Relaxed structures from a DFT study of the asymmetric 70.5° tilt grain boundary about [110], (0 0 1)/(-2 2 1) in CsCl-type NiAl

They can include metastable forms and reference structures, such as a clean host or a free molecule. Learned potentials proposed many of the starting structures, and made any amorphous part.

A form of the boundary (96 Al and 96 Ni atoms), relaxed in r2SCAN:
192
Lattice="8.5913 0 -0.0062 0 8.5913 0.0051 2.5412 0.3452 31.0473" pbc="T T T"
Ni 1.415 0.019 0.004
Ni 4.296 0 0
Ni 7.154 0 -0.008
Ni 1.413 2.891 0.005
Ni 1.432 5.716 0.011
Ni 4.299 5.72 0.016
Ni 7.156 5.718 -0.004
Al 2.87 1.44 1.419
Al 5.728 1.44 1.431
Al 8.584 1.441 1.42
Al 2.863 4.287 1.435
Al 5.728 4.278 1.443
Al 8.589 4.288 1.434
Al 2.868 7.158 1.415
Al 5.726 7.169 1.435
Al 8.589 7.159 1.423
Ni 1.439 8.619 2.814
Ni 4.277 0.04 2.864
Ni 1.443 2.826 2.878
Ni 4.266 2.828 2.88
Ni 7.171 2.847 2.885
Ni 1.422 5.729 2.859
Ni 4.301 5.72 2.859
Ni 7.157 5.738 2.863
Ni 7.174 8.601 2.869
Al 2.859 7.178 4.2
Al 8.631 1.39 4.347
Al 5.722 1.455 4.285
Al 2.88 4.285 4.276
Al 5.709 4.284 4.29
Al 8.569 4.311 4.251
Al 5.718 7.161 4.271
Al 8.641 7.201 4.284
Al 2.814 1.354 4.441
Ni 1.375 2.978 5.633
Ni 4.263 2.855 5.716
Ni 7.226 2.856 5.738
Ni 1.448 5.682 5.681
Ni 4.22 5.789 5.667
Ni 7.156 5.753 5.664
Ni 7.117 8.596 5.678
Ni 4.432 8.566 5.77
Al 2.534 7.513 6.766
Ni 2.684 1.431 7.022
Al 5.66 4.356 7.029
Al 8.555 7.201 7.005
Al 5.829 1.481 7.103
Al 8.605 4.302 7.145
Al 8.733 1.442 7.308
Al 2.804 4.086 7.3
Al 5.847 7.147 7.256
Ni 3.886 6.096 8.127
Ni 1.386 5.876 8.381
Al 4.013 0.134 8.493
Ni 7.028 3.051 8.48
Ni 7.332 5.686 8.645
Ni 4.437 2.652 8.67
Ni 1.489 8.43 8.738
Al 2.168 2.101 9.297
Al 7.868 7.887 9.428
Al 5.229 4.82 9.532
Ni 2.787 4.419 9.841
Ni 5.519 7.321 9.818
Ni 8.453 1.619 9.918
Al 8.875 4.085 10
Al 6.023 1.227 10.098
Al 3.079 6.85 10.235
Ni 9.362 6.393 10.745
Ni 3.682 0.633 10.801
Ni 6.633 3.46 10.877
Al 1.268 0.18 11.23
Al 4.159 3.007 11.223
Al 7.012 5.906 11.225
Ni 1.732 2.61 11.657
Ni 7.408 8.331 11.719
Ni 4.595 5.437 11.753
Al 7.976 2.08 12.239
Al 2.203 4.965 12.164
Al 5.067 7.812 12.187
Ni 5.564 1.596 12.641
Ni 8.441 4.481 12.62
Ni 2.681 7.351 12.655
Al 3.161 1.153 13.139
Al 8.885 6.871 13.117
Al 6.042 3.996 13.155
Ni 9.381 0.659 13.629
Ni 3.634 3.533 13.599
Ni 6.502 6.397 13.614
Al 6.984 0.181 14.107
Al 1.263 3.053 14.086
Al 4.116 5.913 14.1
Ni 7.467 2.566 14.594
Ni 1.721 5.437 14.562
Ni 4.593 8.308 14.567
Al 5.078 2.095 15.037
Al 7.942 4.953 15.036
Al 2.209 7.822 15.042
Ni 2.695 1.626 15.528
Ni 5.555 4.477 15.524
Ni 8.416 7.329 15.521
Al 8.901 1.133 16.007
Al 3.168 4.002 16.013
Al 6.032 6.86 16.012
Ni 6.518 0.647 16.482
Ni 9.389 3.518 16.487
Ni 3.643 6.389 16.454
Al 6.994 3.042 16.949
Al 4.126 8.774 16.942
Al 9.847 5.901 16.963
Ni 4.608 2.558 17.435
Ni 7.476 5.422 17.45
Ni 1.73 8.296 17.42
Al 2.225 2.084 17.932
Al 5.068 4.959 17.894
Al 7.95 7.802 17.91
Ni 8.429 1.603 18.394
Ni 2.669 4.474 18.429
Ni 5.546 7.359 18.408
Al 3.134 6.875 18.81
Al 6.043 1.143 18.862
Al 8.907 3.99 18.885
Ni 3.702 0.624 19.33
Ni 6.515 3.518 19.296
Ni 9.378 6.345 19.392
Al 4.098 3.049 19.823
Al 6.951 5.947 19.826
Al 9.842 8.775 19.819
Ni 4.477 5.494 20.172
Ni 7.428 8.322 20.248
Ni 1.748 2.562 20.304
Al 8.031 2.105 20.814
Al 2.235 4.869 21.049
Al 5.087 7.728 20.95
Ni 2.657 7.335 21.131
Ni 5.591 1.634 21.231
Ni 8.323 4.536 21.208
Al 5.882 4.135 21.516
Al 3.242 1.068 21.621
Al 8.942 6.854 21.752
Ni 9.621 0.525 22.311
Ni 3.778 3.268 22.404
Ni 6.673 6.302 22.379
Ni 4.082 5.904 22.569
Al 7.097 8.821 22.556
Ni 9.725 3.079 22.668
Ni 7.224 2.858 22.922
Al 8.307 4.868 23.749
Al 2.377 7.513 23.74
Al 5.263 1.808 23.793
Al 2.505 4.653 23.904
Al 5.282 7.474 23.946
Al 2.555 1.754 24.044
Al 5.45 4.599 24.02
Ni 8.427 7.524 24.027
Al 8.577 1.442 24.283
Ni 6.679 0.389 25.279
Ni 3.884 6.099 25.31
Ni 6.847 6.1 25.333
Ni 3.993 0.358 25.371
Ni 3.954 3.202 25.385
Ni 6.89 3.166 25.382
Ni 9.662 3.273 25.368
Ni 9.735 5.977 25.416
Al 8.297 7.6 26.608
Al 2.479 7.565 26.702
Al 2.469 1.754 26.765
Al 5.392 1.794 26.778
Al 8.251 1.777 26.849
Al 2.541 4.644 26.798
Al 5.401 4.671 26.759
Al 8.23 4.67 26.773
Al 5.388 7.5 26.764
Ni 6.833 0.324 28.179
Ni 9.671 0.335 28.235
Ni 3.936 0.354 28.18
Ni 3.953 3.217 28.185
Ni 6.809 3.235 28.19
Ni 9.688 3.226 28.19
Ni 3.939 6.108 28.164
Ni 6.844 6.126 28.168
Ni 9.668 6.129 28.171
Al 2.521 1.796 29.626
Al 5.384 1.786 29.614
Al 8.242 1.797 29.634
Al 2.521 4.667 29.615
Al 5.382 4.677 29.606
Al 8.247 4.668 29.614
Al 2.527 7.514 29.629
Al 5.382 7.515 29.618
Al 8.24 7.515 29.63
Ni 6.811 3.235 31.032
Ni 9.678 3.239 31.038
